Relaxed surfaces of Fe4Al13 (C2/m)

Miller indices refer to the conventional cell with roughly a = 15.3 Å, b = 8.0 Å, c = 12.3 Å, beta = 107.8°. A slab's termination, or an adsorbate's site, needn't be the most stable one. Unless it was free, the lattice is the bulk crystal's, which may come from another functional.

A (001) slab (78 Al and 24 Fe atoms, net moment 0.9 μB), relaxed in r2SCAN with the first 63 atoms held:
102
Lattice="7.9997 0 0 -3.9998 7.6588 0 0 0 37.1293" pbc="T T F"
Al 4 0.835 11.367
Fe 0 5.918 11.815
Fe 4 5.692 11.88
Al -1.764 4.314 12.364
Al 1.764 4.314 12.364
Al -2.126 7.135 12.41
Al 2.126 7.135 12.41
Al 0 1.847 12.994
Fe 2.353 1.924 13.049
Fe 5.646 1.924 13.049
Al 4 3.659 13.613
Al 4 0.225 13.79
Al 0 5.417 14.261
Al 4 6.103 14.29
Al 1.707 0.549 15.013
Al 6.293 0.549 15.013
Al -1.738 3.356 14.989
Al 1.738 3.356 14.989
Al 4 1.962 15.778
Fe 4 4.35 16.126
Fe 0 7.215 16.154
Al -1.992 5.778 16.295
Al 1.992 5.778 16.295
Fe 0 4.341 16.436
Fe 4 7.205 16.464
Al 0 1.934 16.812
Al 2.262 0.54 17.601
Al 5.738 0.54 17.601
Al 2.293 3.348 17.578
Al 5.707 3.348 17.578
Al 4 5.452 18.3
Al 0 6.139 18.33
Al 0 3.672 18.8
Al 0 0.238 18.977
Fe 1.646 1.973 19.541
Fe 6.353 1.973 19.541
Al 4 2.05 19.596
Al -2.126 4.421 20.18
Al 2.126 4.421 20.18
Al -1.764 7.241 20.226
Al 1.764 7.241 20.226
Fe 4 5.863 20.71
Fe 0 5.638 20.775
Al 0 3.062 21.224
Al 0 0.402 21.734
Al 2.252 1.873 21.896
Al 5.748 1.873 21.896
Al 4 3.897 22.16
Al -2.252 5.921 22.423
Al 2.252 5.921 22.423
Al 0 7.391 22.586
Al 0 4.732 23.096
Fe 0 2.156 23.545
Fe 4 1.93 23.61
Al 1.764 0.552 24.093
Al 6.235 0.552 24.093
Al 2.126 3.373 24.14
Al 5.873 3.373 24.14
Al 4 5.744 24.724
Fe -1.646 5.821 24.779
Fe 1.646 5.821 24.779
Al 0 7.556 25.342
Al 0 4.122 25.52
Al 0 7.429 7.065
Al 0 3.861 7.31
Al 4 5.79 7.656
Fe -1.518 5.679 7.931
Fe 1.518 5.679 7.931
Al 1.768 0.395 8.248
Al 6.232 0.395 8.248
Al 2.415 3.392 8.258
Al 5.584 3.392 8.258
Fe 0 1.905 8.956
Fe 4 1.731 9.064
Al 0 6.838 9.506
Al 0 4.215 9.916
Al -2.282 5.612 10.141
Al 2.282 5.612 10.141
Al 4 7.653 10.424
Al 1.75 2.037 10.634
Al 6.25 2.037 10.634
Al 4 3.479 10.885
Al 0 1.641 25.989
Al 4 2.347 26.022
Al -2.275 4.463 26.748
Al 2.275 4.463 26.748
Al -2.23 7.234 26.732
Al 2.23 7.234 26.732
Al 0 5.846 27.778
Fe 4 0.579 27.899
Fe 0 3.445 27.923
Al 1.998 2.014 27.985
Al 6.002 2.014 27.985
Fe 0 0.532 28.168
Fe 4 3.49 28.195
Al 4 5.846 28.598
Al -1.859 4.398 29.379
Al 1.859 4.398 29.379
Al -1.861 7.289 29.372
Al 1.861 7.289 29.372
Al 4 1.88 29.939
Al 0 2.111 29.941
